Relaxed structures from a DFT study of an O vacancy near the interface of amorphous Al2O3 on amorphous InGaZnO4

They can include metastable forms and reference structures, such as a clean host or a free molecule. Learned potentials proposed many of the starting structures, and made any amorphous part.

A reaction's end (Al52Ga20HIn20O157Zn20, charge +1), relaxed in r2SCAN:
270
Lattice="11 0 0 0 11 0 0 0 25.6374" pbc="T T T"
O 7.573 9.489 0.228
O 0.282 9.929 0.25
Ga 8.302 3.763 0.318
In 2.577 3.958 0.501
Zn 6.954 0.264 0.684
Zn 3.554 0.548 0.684
O 5.704 7.197 0.664
Ga 5.696 5.31 1.074
O 8.974 5.339 1.098
In 3.579 7.52 1.083
O 1.395 7.731 1.145
In 9.413 9.1 1.052
O 5.853 3.237 1.177
In 10.954 6.154 1.176
O 3.842 5.391 1.333
O 3.093 2.21 1.649
O 9.09 2.671 1.609
Zn 10.993 2.907 1.646
O 3.346 9.826 1.607
O 0.42 0.984 1.749
Zn 1.469 9.654 1.848
O 0.936 4.483 2.192
O 5.831 0.295 2.36
O 9.646 7.558 2.538
O 8.793 10.62 2.454
Ga 5.793 2.129 2.574
O 6.394 5.566 2.863
Zn 8.447 5.833 2.948
Ga 10.367 0.316 3.082
O 4.29 7.711 3.095
Ga 2.841 2.03 3.442
Zn 8.852 2.895 3.504
O 0.399 9.743 3.503
In 4.271 9.891 3.498
O 1.043 6.723 3.724
O 7.156 2.113 3.827
O 4.592 2.695 3.895
Zn 4.972 4.708 3.949
Ga 1.337 4.882 3.984
Ga 10.732 7.997 3.975
In 7.369 10.934 4.114
O 2.917 0.377 4.19
O 9.363 4.566 4.255
Zn 2.863 7.132 4.271
In 6.023 7.332 4.283
O 1.638 3.018 4.37
O 10.109 1.483 4.482
O 6.021 9.4 4.48
O 3.204 5.203 4.582
O 7.926 6.912 4.971
Zn 1.599 10.199 5.037
O 2.949 8.84 5.14
O 8.765 10.068 5.449
Ga 5.729 2.445 5.49
O 6.161 4.261 5.517
Zn 0.138 2.963 5.657
O 10.651 8.14 5.78
O 6.606 0.92 5.946
O 0.856 4.914 5.923
In 8.263 5.012 5.936
O 5.061 6.835 6.127
In 2.813 4.067 6.399
In 9.78 0.544 6.45
O 4.174 2.357 6.611
In 8.649 8.248 6.556
Zn 0.269 6.542 6.735
O 0.825 10.755 6.733
In 3.864 8.285 6.939
O 9.755 2.624 7.033
Zn 2.769 0.939 7.082
O 1.528 2.533 7.176
Zn 5.642 5.387 7.343
O 4.147 10.391 7.31
O 9.37 6.323 7.373
O 1.73 7.677 7.625
In 6.341 10.814 7.64
O 7.417 4.419 7.763
O 7.04 8.815 7.779
Ga 0.82 9.3 7.895
O 8.431 0.417 8.105
O 4.006 4.521 8.085
In 8.089 2.551 8.451
Ga 4.421 2.701 8.581
O 10.126 9.058 8.643
O 6.092 1.871 8.676
In 0.255 3.049 8.767
Zn 8.458 5.566 8.989
O 4.185 8.306 9.05
O 3.341 1.157 9.113
Ga 3.872 10.205 9.22
O 5.959 6.106 9.251
O 1.952 9.766 9.354
O 10.972 1.13 9.527
O 9.429 3.864 9.588
Zn 2.236 7.592 9.593
In 6.303 8.152 9.634
O 5.709 10.358 9.798
In 9.397 10.895 9.898
Zn 1.67 0.543 10.111
O 1.653 3.87 10.062
Ga 9.986 7.897 10.148
O 8.303 7.091 10.231
Ga 4.67 5.275 10.259
O 4.521 3.412 10.407
O 0.471 6.897 10.397
Zn 6.181 1.206 10.544
O 8.145 1.498 10.581
O 3.185 6.369 10.75
Ga 2.884 2.998 11.23
O 9.748 9.387 11.296
In 9.13 3.025 11.566
In 1.188 5.289 11.617
O 2.259 1.362 11.727
O 3.402 9.319 11.806
O 5.423 5.878 11.985
Zn 7.476 6.342 11.967
Ga 4.229 7.461 11.961
O 5.908 8.438 11.984
O 5.308 1.161 12.222
O 10.943 3.451 12.31
H 10.479 0.747 12.407
O 8.174 4.633 12.422
Zn 5.003 10.287 12.374
O 2.792 4.192 12.614
Ga 0.923 1.151 12.966
Ga 9.801 8.938 13.086
O 8.312 7.779 13.24
Ga 2.306 9.073 13.312
Zn 4.411 4.806 13.399
O 0.537 8.247 13.392
O 3.247 7.321 13.482
O 7.959 2.095 13.64
O 0.413 5.55 13.575
Ga 6.065 1.931 13.666
Ga 6.69 8.443 13.794
O 5.967 3.741 13.947
O 1.587 10.704 13.902
Al 7.781 4.071 14.048
Al 0.016 3.902 14.09
O 6.266 10.197 14.092
O 0.684 2.249 14.402
O 9.549 10.049 14.538
Al 0.609 6.921 14.591
O 9.391 3.73 14.904
In 9.335 1.145 14.976
O 7.47 5.587 15.023
O 3.126 9.186 15.11
O 5.738 7.602 15.233
O 4.151 5.657 15.303
Al 3.635 7.465 15.304
O 5.39 1.454 15.37
O 10.194 7.252 15.577
O 1.96 6.704 15.657
Al 1.974 10.404 15.656
Al 6.196 10.915 15.707
O 3.066 3.35 15.766
Al 5.839 5.719 15.832
O 0.676 4.213 15.957
Al 2.462 5.006 16.041
Al 9.84 9.005 15.996
Al 1.394 2.475 16.091
Al 8.632 6.512 16.053
O 7.84 0.304 16.277
O 2.252 0.974 16.311
O 8.192 8.294 16.318
Al 4.609 2.751 16.391
O 0.457 9.68 16.374
O 10.525 1.873 16.619
Al 9.805 3.587 16.727
O 5.753 4.112 16.754
O 5.521 9.737 16.811
Al 6.533 8.234 16.945
O 8.936 5.157 17.19
O 8.07 2.806 17.274
O 3.941 7.624 17.279
O 6.692 6.404 17.357
Al 7.278 4.333 17.632
O 2.724 10.144 17.691
Al 7.887 1.155 17.84
O 2.499 5.19 17.815
O 4.301 1.938 17.914
Al 4.173 9.273 17.851
Al 2.636 1.047 18.15
O 1.551 2.594 18.052
Al 0.974 9.587 18.094
Al 2.721 6.847 18.338
O 10.332 3.538 18.525
O 1.376 7.942 18.545
O 10.204 9.108 18.608
O 6.465 0.523 18.658
Al 10.882 1.792 18.65
Al 1.174 4.3 18.687
O 6.762 8.503 18.72
O 0.88 0.219 18.833
O 9.312 0.825 18.812
O 0.14 5.753 18.919
Al 9.471 5.061 19.246
Al 7.218 6.793 19.166
O 7.477 4.753 19.338
O 8.956 6.841 19.338
Al 10.709 7.449 19.294
Al 5.108 1.515 19.477
O 4.548 9.33 19.633
Al 9.473 10.303 19.692
Al 6.373 9.961 19.81
O 3.342 0.888 19.882
O 3.453 6.724 19.946
O 5.947 6.389 20.345
O 0.457 1.933 20.45
O 1.902 4.238 20.365
O 5.993 2.802 20.454
O 7.981 10.176 20.532
Al 0.972 0.213 20.73
Al 4.838 7.759 20.748
Al 6.153 4.626 20.798
O 5.557 0.351 20.888
O 2.062 9.768 20.856
O 9.776 4.717 20.967
O 0.113 7.486 21.022
Al 3.757 10.473 20.956
Al 2.957 5.48 21.087
O 10.442 10.391 21.111
Al 1.306 2.999 21.501
O 6.197 8.773 21.465
O 4.39 4.58 21.649
Al 6.598 1.656 21.828
Al 0.063 5.792 21.84
Al 1.663 8.186 21.791
O 3.611 8.245 22.011
O 1.831 6.289 22.177
Al 7.584 9.613 22.159
O 8.264 2.346 22.261
O 7.191 4.865 22.307
Al 8.87 4.197 22.407
O 1.003 0.494 22.544
O 2.706 2.461 22.511
O 0.453 3.989 22.653
O 3.866 10.931 22.77
Al 4.151 3.378 22.931
Al 10.609 10.258 22.893
O 6.981 0.105 23.017
O 9.061 9.086 23.009
O 5.615 2.403 23.135
O 9.792 5.946 23.114
Al 2.476 0.862 23.32
O 0.772 8.877 23.29
O 5.026 6.444 23.61
Al 4.147 7.915 23.641
Al 6.582 5.769 23.715
Al 9.281 7.471 23.779
Al 5.347 10.835 23.756
Al 8.71 1.733 23.883
O 10.004 0.544 24.204
O 9.318 3.549 24.213
O 7.581 7.175 24.202
Al 0.103 3.954 24.345
O 5.362 9.129 24.256
O 4.067 3.489 24.697
O 2.832 8.057 24.775
O 2.152 0.544 24.98
Al 5.718 2.652 25.028
Al 1.05 8.408 25.025
O 6.701 4.617 25.101
O 5.2 0.819 25.242
O 7.506 1.961 25.189
O 1.001 5.168 25.227
O 10.273 7.676 25.242
Al 6.559 8.231 25.21
O 0.594 2.594 25.355
Al 0.449 0.761 25.515

A reaction's end (Al52Ga20HIn20O157Zn20, charge +1), relaxed in r2SCAN:
270
Lattice="11 0 0 0 11 0 0 0 25.6374" pbc="T T T"
O 7.578 9.489 0.221
O 0.287 9.922 0.241
Ga 8.311 3.764 0.316
In 2.582 3.949 0.492
Zn 6.968 0.264 0.707
Zn 3.558 0.547 0.679
O 5.707 7.191 0.664
In 9.415 9.101 1.048
Ga 5.693 5.301 1.079
O 8.97 5.341 1.104
In 3.577 7.515 1.085
O 1.394 7.727 1.149
O 5.841 3.233 1.18
In 10.953 6.151 1.186
O 3.839 5.385 1.331
O 9.091 2.674 1.613
Zn 10.995 2.899 1.639
O 3.335 9.823 1.597
O 0.408 0.973 1.742
O 3.077 2.208 1.65
Zn 1.458 9.656 1.853
O 0.926 4.475 2.201
O 5.809 0.299 2.364
O 8.764 10.631 2.441
O 9.619 7.564 2.539
Ga 5.771 2.135 2.586
O 6.37 5.559 2.875
Zn 8.425 5.836 2.95
Ga 10.338 0.326 3.075
O 4.26 7.704 3.1
Ga 2.803 2.038 3.443
Zn 8.831 2.899 3.503
O 0.367 9.747 3.498
In 4.242 9.893 3.495
O 1 6.721 3.728
O 7.139 2.115 3.83
O 4.557 2.695 3.903
Zn 4.931 4.712 3.952
Ga 1.302 4.877 3.995
Ga 10.698 8.006 3.98
In 7.328 10.943 4.112
O 2.879 0.374 4.161
O 9.321 4.57 4.269
Zn 2.822 7.135 4.267
In 5.985 7.331 4.293
O 1.609 3.012 4.405
O 10.085 1.489 4.484
O 5.987 9.4 4.482
O 3.164 5.206 4.596
O 7.884 6.91 4.985
Zn 1.567 10.222 5.033
O 2.906 8.849 5.125
O 8.717 10.076 5.446
Ga 5.641 2.448 5.522
O 6.092 4.259 5.541
Zn 0.089 2.978 5.695
O 10.601 8.154 5.785
O 6.524 0.922 5.941
O 0.807 4.921 5.923
In 8.209 5.008 5.944
O 5.012 6.842 6.135
In 9.717 0.558 6.446
In 2.751 4.077 6.422
O 4.084 2.359 6.642
In 8.595 8.255 6.558
Zn 0.214 6.547 6.731
O 0.779 10.779 6.729
In 3.815 8.305 6.928
Zn 2.658 0.952 7.137
O 9.695 2.62 7.057
O 1.453 2.567 7.243
O 4.065 10.413 7.316
Zn 5.582 5.384 7.352
O 9.325 6.325 7.381
O 1.676 7.697 7.601
In 6.266 10.827 7.644
O 7.369 4.421 7.773
O 6.974 8.827 7.768
Ga 0.752 9.311 7.874
O 8.359 0.418 8.096
O 3.937 4.525 8.124
In 8.011 2.543 8.467
Ga 4.321 2.691 8.625
O 10.052 9.069 8.623
O 6.004 1.883 8.691
In 0.177 3.012 8.853
Zn 8.433 5.544 8.995
O 4.122 8.324 9.046
O 3.236 1.145 9.168
O 5.875 6.103 9.249
Ga 3.799 10.224 9.222
O 1.874 9.754 9.355
O 10.894 1.09 9.61
O 9.339 3.83 9.639
Zn 2.176 7.636 9.562
In 6.237 8.149 9.612
O 5.638 10.368 9.793
In 9.296 10.862 9.898
Ga 9.926 7.895 10.113
Zn 1.579 0.463 10.238
O 1.531 3.862 10.176
Ga 4.573 5.255 10.239
O 8.242 7.098 10.201
O 4.388 3.397 10.439
O 0.42 6.912 10.356
Zn 6.083 1.198 10.564
O 8.042 1.445 10.584
O 3.116 6.411 10.734
Ga 2.765 2.946 11.328
O 9.739 9.358 11.321
In 8.986 2.976 11.619
In 1.262 5.416 11.613
O 2.062 1.33 11.841
O 3.331 9.349 11.829
O 5.362 5.899 11.938
Zn 7.378 6.307 11.9
Ga 4.191 7.499 11.928
O 5.856 8.466 11.948
O 5.158 1.216 12.229
O 10.82 3.091 12.434
O 8.192 4.692 12.43
Zn 4.937 10.322 12.414
O 2.769 4.256 12.608
Ga 0.685 1.298 13.135
Ga 9.777 8.694 13.054
O 8.239 7.704 13.218
Ga 2.233 9.056 13.317
Zn 4.342 4.917 13.425
O 0.54 8.085 13.351
O 7.784 2.244 13.533
O 0.344 5.48 13.522
O 3.263 7.304 13.475
Ga 5.925 2.075 13.627
Ga 6.637 8.427 13.745
O 5.892 3.879 13.998
Al 7.775 4.093 14.044
O 6.279 10.199 14.021
O 1.317 10.628 13.953
Al 0.057 3.848 14.109
O 1.173 2.506 14.395
H 10.756 10.084 14.484
Al 0.59 6.807 14.623
O 9.827 9.736 14.636
In 9.353 1.174 14.717
O 9.422 3.678 14.903
O 7.516 5.577 15.047
O 3.165 9.236 15.034
O 5.761 7.606 15.21
O 5.394 1.476 15.34
Al 3.661 7.492 15.298
O 4.173 5.697 15.358
O 1.988 6.716 15.635
Al 6.235 10.94 15.626
O 10.258 7.136 15.721
Al 2.023 10.433 15.651
Al 5.876 5.681 15.828
O 3.142 3.407 15.887
O 7.897 0.314 16.138
Al 1.486 2.514 16.14
O 0.697 4.277 16.058
Al 2.503 5.04 16.1
Al 8.637 6.471 16.119
O 2.338 0.983 16.32
O 8.25 8.271 16.335
Al 9.972 8.855 16.335
Al 4.668 2.756 16.417
O 0.61 9.609 16.41
O 10.662 1.889 16.6
Al 9.876 3.55 16.722
O 5.813 4.099 16.781
O 5.587 9.755 16.756
Al 6.582 8.239 16.907
O 8.952 5.098 17.224
O 8.13 2.754 17.273
O 6.729 6.42 17.334
O 3.962 7.668 17.275
Al 7.958 1.088 17.747
Al 7.333 4.254 17.654
O 2.837 10.165 17.719
O 4.391 1.918 17.925
O 2.543 5.231 17.865
Al 4.286 9.295 17.859
O 1.639 2.592 18.092
Al 1.133 9.587 18.108
Al 2.727 1.06 18.159
Al 2.787 6.877 18.373
O 10.191 9.056 18.416
O 10.377 3.512 18.542
O 6.547 0.491 18.633
Al 10.94 1.77 18.591
O 1.42 7.946 18.602
O 9.379 0.757 18.726
Al 1.199 4.301 18.675
O 6.777 8.503 18.694
O 0.931 0.192 18.828
O 0.153 5.745 18.888
Al 7.235 6.783 19.14
Al 9.495 5.042 19.226
O 7.495 4.743 19.341
O 8.977 6.84 19.311
Al 10.738 7.418 19.273
Al 5.193 1.499 19.474
O 4.605 9.329 19.648
Al 9.52 10.254 19.621
Al 6.432 9.953 19.803
O 3.413 0.89 19.89
O 3.502 6.734 19.976
O 5.985 6.39 20.346
O 0.482 1.906 20.435
O 1.901 4.253 20.373
O 6.037 2.798 20.458
O 8.05 10.133 20.509
Al 1.004 0.197 20.712
Al 6.184 4.623 20.798
Al 4.885 7.759 20.774
O 2.111 9.763 20.841
O 5.635 0.342 20.88
O 9.793 4.726 20.957
O 0.135 7.482 21
O 10.499 10.311 21.044
Al 3.803 10.47 20.953
Al 2.98 5.474 21.091
Al 1.309 2.992 21.485
O 6.244 8.769 21.474
O 4.411 4.565 21.644
Al 6.635 1.66 21.832
Al 0.083 5.789 21.83
Al 1.694 8.181 21.78
O 3.642 8.256 22.021
Al 7.626 9.614 22.149
O 1.851 6.292 22.175
O 8.295 2.345 22.262
O 7.213 4.859 22.312
Al 8.898 4.199 22.404
O 1.015 0.462 22.525
O 2.708 2.451 22.502
O 0.453 3.976 22.648
O 3.901 10.942 22.759
Al 4.163 3.357 22.92
Al 10.633 10.232 22.859
O 7.021 0.102 23.021
O 9.095 9.078 22.999
O 5.632 2.389 23.134
O 9.813 5.945 23.108
Al 2.487 0.847 23.303
O 0.794 8.86 23.279
O 5.044 6.445 23.601
Al 6.597 5.762 23.717
Al 4.161 7.914 23.651
Al 9.296 7.463 23.779
Al 5.377 10.837 23.757
Al 8.723 1.724 23.885
O 10.022 0.535 24.183
O 9.328 3.55 24.22
O 7.596 7.17 24.205
Al 0.113 3.947 24.343
O 5.372 9.129 24.261
O 4.074 3.478 24.686
O 2.839 8.045 24.778
O 2.16 0.536 24.964
Al 5.728 2.646 25.031
Al 1.057 8.4 25.023
O 6.704 4.611 25.105
O 5.213 0.815 25.245
O 7.518 1.959 25.193
O 1.004 5.161 25.233
O 10.282 7.67 25.242
Al 6.567 8.225 25.211
O 0.603 2.586 25.351
Al 0.455 0.751 25.501

A reaction's end (Al52Ga20HIn20O157Zn20, charge +1), relaxed in HSE06:
270
Lattice="11 0 0 0 11 0 0 0 25.6374" pbc="T T T"
O 7.572 9.471 0.221
O 0.258 9.916 0.234
Ga 8.301 3.76 0.302
In 2.585 3.96 0.49
O 5.688 7.202 0.633
Zn 6.917 0.237 0.654
Zn 3.538 0.555 0.667
In 9.403 9.082 1.042
Ga 5.685 5.319 1.057
O 8.983 5.333 1.071
In 10.955 6.14 1.145
In 3.573 7.526 1.06
O 1.391 7.719 1.117
O 5.843 3.234 1.168
O 3.835 5.404 1.295
O 3.065 2.217 1.638
O 9.083 2.687 1.608
Zn 10.992 2.897 1.616
O 3.336 9.827 1.592
O 0.396 0.967 1.728
Zn 1.458 9.653 1.819
O 0.922 4.483 2.186
O 5.823 0.296 2.335
O 9.659 7.544 2.512
O 8.801 10.579 2.472
Ga 5.805 2.119 2.56
O 6.378 5.583 2.844
Zn 8.44 5.817 2.915
Ga 10.366 0.3 3.075
O 4.287 7.719 3.069
Ga 2.848 2.027 3.433
Zn 8.851 2.873 3.508
O 0.408 9.734 3.488
In 4.266 9.893 3.469
O 1.064 6.721 3.714
O 7.156 2.08 3.818
O 4.601 2.679 3.878
Zn 4.987 4.691 3.946
Ga 10.748 7.985 3.941
Ga 1.356 4.881 3.968
In 7.37 10.924 4.109
O 2.916 0.366 4.16
O 9.311 4.563 4.25
Zn 2.879 7.128 4.259
In 6.005 7.346 4.266
O 1.653 3.019 4.364
O 6.016 9.405 4.428
O 10.12 1.467 4.477
O 3.216 5.194 4.572
O 7.891 6.924 4.963
Zn 1.605 10.185 5.029
O 2.963 8.834 5.134
Ga 5.726 2.431 5.482
O 6.163 4.243 5.507
O 8.743 10.084 5.472
Zn 0.15 2.966 5.66
O 10.626 8.131 5.737
O 6.61 0.916 5.946
O 0.868 4.918 5.901
In 8.23 5.038 5.915
O 5.065 6.854 6.117
In 2.814 4.056 6.377
In 9.784 0.537 6.45
In 8.638 8.243 6.516
O 4.179 2.352 6.598
Zn 0.269 6.555 6.707
O 0.822 10.744 6.727
In 3.866 8.297 6.927
O 9.78 2.593 7.044
Zn 2.788 0.952 7.087
O 1.536 2.544 7.18
Zn 5.63 5.398 7.35
O 9.362 6.339 7.339
O 4.174 10.395 7.29
O 1.725 7.699 7.626
In 6.377 10.819 7.639
O 7.431 4.432 7.745
O 7.074 8.827 7.783
Ga 0.838 9.323 7.923
O 4.002 4.509 8.038
O 8.452 0.434 8.122
In 8.101 2.565 8.434
Ga 4.439 2.717 8.571
O 6.114 1.893 8.683
O 10.161 9.088 8.689
In 0.269 3.026 8.775
Zn 8.489 5.579 8.964
O 4.206 8.321 9.021
O 3.366 1.166 9.104
Ga 3.903 10.22 9.181
O 5.956 6.112 9.264
O 1.996 9.782 9.354
O 0.005 1.129 9.567
O 9.438 3.857 9.567
Zn 2.251 7.595 9.59
In 6.305 8.152 9.611
O 5.73 10.36 9.773
In 9.422 10.912 9.91
Zn 1.71 0.541 10.14
O 1.633 3.886 10.07
O 8.323 7.093 10.231
Ga 9.997 7.919 10.176
Ga 4.697 5.298 10.316
O 4.508 3.443 10.389
O 0.481 6.915 10.429
Zn 6.218 1.194 10.545
O 8.179 1.506 10.601
O 3.217 6.406 10.758
Ga 2.878 3.027 11.22
O 9.746 9.406 11.322
In 9.14 3.057 11.549
In 1.182 5.3 11.629
O 2.27 1.393 11.744
O 3.395 9.326 11.862
O 5.436 5.899 12.014
Zn 7.496 6.35 11.976
Ga 4.23 7.485 11.99
O 5.903 8.453 11.995
O 5.349 1.163 12.228
O 10.924 3.501 12.312
O 8.152 4.617 12.427
Zn 4.991 10.302 12.409
H 10.496 0.786 12.487
O 2.808 4.234 12.584
Ga 0.967 1.166 13.016
Ga 9.799 8.948 13.11
O 8.305 7.797 13.249
Zn 4.41 4.823 13.423
O 0.531 8.257 13.434
Ga 2.303 9.068 13.356
O 3.255 7.322 13.513
O 0.448 5.561 13.599
Ga 6.057 1.941 13.689
O 7.945 2.099 13.697
Ga 6.681 8.449 13.803
O 1.6 10.708 13.941
O 5.963 3.748 13.967
Al 0.026 3.918 14.091
Al 7.784 4.062 14.061
O 6.251 10.196 14.118
O 0.801 2.334 14.388
Al 0.61 6.924 14.623
O 9.544 10.05 14.568
O 9.409 3.748 14.9
In 9.282 1.127 15.009
O 7.474 5.578 15.039
O 3.119 9.177 15.142
O 5.747 7.598 15.247
O 4.154 5.659 15.33
Al 3.634 7.459 15.33
O 5.375 1.456 15.386
O 10.185 7.244 15.596
O 1.96 6.702 15.687
Al 1.976 10.399 15.694
Al 6.173 10.915 15.727
O 3.072 3.362 15.8
Al 5.844 5.711 15.844
O 0.67 4.222 16.008
Al 9.841 8.992 16.013
Al 1.407 2.486 16.098
Al 2.461 5.01 16.072
Al 8.62 6.509 16.078
O 7.812 0.296 16.3
O 2.252 0.977 16.329
O 8.194 8.291 16.34
Al 4.609 2.754 16.415
O 0.455 9.667 16.393
O 10.524 1.869 16.576
Al 9.832 3.593 16.716
O 5.759 4.107 16.77
O 5.513 9.731 16.827
Al 6.529 8.23 16.952
O 8.939 5.146 17.2
O 8.078 2.796 17.271
O 3.94 7.618 17.297
O 6.705 6.4 17.358
Al 7.291 4.32 17.632
O 2.715 10.137 17.694
O 2.499 5.189 17.841
Al 7.879 1.155 17.854
O 4.295 1.935 17.932
Al 4.165 9.266 17.859
O 1.542 2.586 18.061
Al 0.969 9.576 18.111
Al 2.631 1.044 18.16
Al 2.718 6.845 18.352
O 10.332 3.527 18.522
O 1.372 7.933 18.562
O 10.202 9.097 18.617
O 6.46 0.523 18.671
Al 10.884 1.788 18.655
Al 1.163 4.294 18.686
O 6.745 8.488 18.727
O 0.874 0.212 18.837
O 9.317 0.818 18.8
O 0.131 5.744 18.925
Al 9.465 5.054 19.241
Al 7.213 6.781 19.166
O 7.47 4.745 19.337
O 8.95 6.831 19.334
Al 10.701 7.438 19.3
Al 5.099 1.503 19.488
O 4.54 9.326 19.636
Al 9.473 10.3 19.688
Al 6.364 9.953 19.815
O 3.338 0.872 19.886
O 3.458 6.719 19.953
O 5.947 6.381 20.349
O 0.458 1.926 20.449
O 1.895 4.236 20.366
O 5.983 2.796 20.458
O 7.979 10.171 20.52
Al 0.964 0.206 20.731
Al 4.841 7.754 20.747
Al 6.147 4.618 20.8
O 5.553 0.344 20.895
O 2.048 9.759 20.853
O 9.768 4.708 20.962
O 0.102 7.476 21.025
Al 3.744 10.453 20.957
Al 2.953 5.474 21.086
O 10.432 10.391 21.109
Al 1.303 2.996 21.495
O 6.196 8.776 21.455
O 4.381 4.569 21.651
Al 6.594 1.656 21.823
Al 0.058 5.781 21.831
Al 1.652 8.178 21.785
O 3.607 8.258 22
Al 7.582 9.615 22.147
O 1.826 6.289 22.166
O 8.254 2.347 22.253
O 7.182 4.858 22.307
Al 8.863 4.2 22.403
O 0.992 0.485 22.539
O 2.694 2.454 22.512
O 0.449 3.988 22.642
O 3.853 10.93 22.762
Al 4.145 3.361 22.923
Al 10.6 10.251 22.887
O 6.986 0.107 23.008
O 9.052 9.079 22.995
O 5.603 2.384 23.131
O 9.784 5.938 23.101
Al 2.462 0.853 23.313
O 0.761 8.87 23.28
O 5.031 6.467 23.587
Al 4.146 7.932 23.629
Al 6.574 5.77 23.708
Al 5.343 10.85 23.729
Al 9.279 7.465 23.763
Al 8.696 1.728 23.869
O 9.986 0.536 24.185
O 9.311 3.544 24.199
O 7.579 7.171 24.186
O 5.365 9.143 24.236
Al 0.098 3.933 24.33
O 4.065 3.484 24.686
O 2.83 8.065 24.761
O 2.133 0.532 24.967
Al 5.715 2.65 25.023
Al 1.041 8.404 25.011
O 6.691 4.623 25.099
O 5.191 0.817 25.225
O 7.5 1.964 25.178
O 1.003 5.13 25.222
O 10.269 7.667 25.225
Al 6.553 8.228 25.183
O 0.57 2.571 25.333
Al 0.428 0.747 25.497
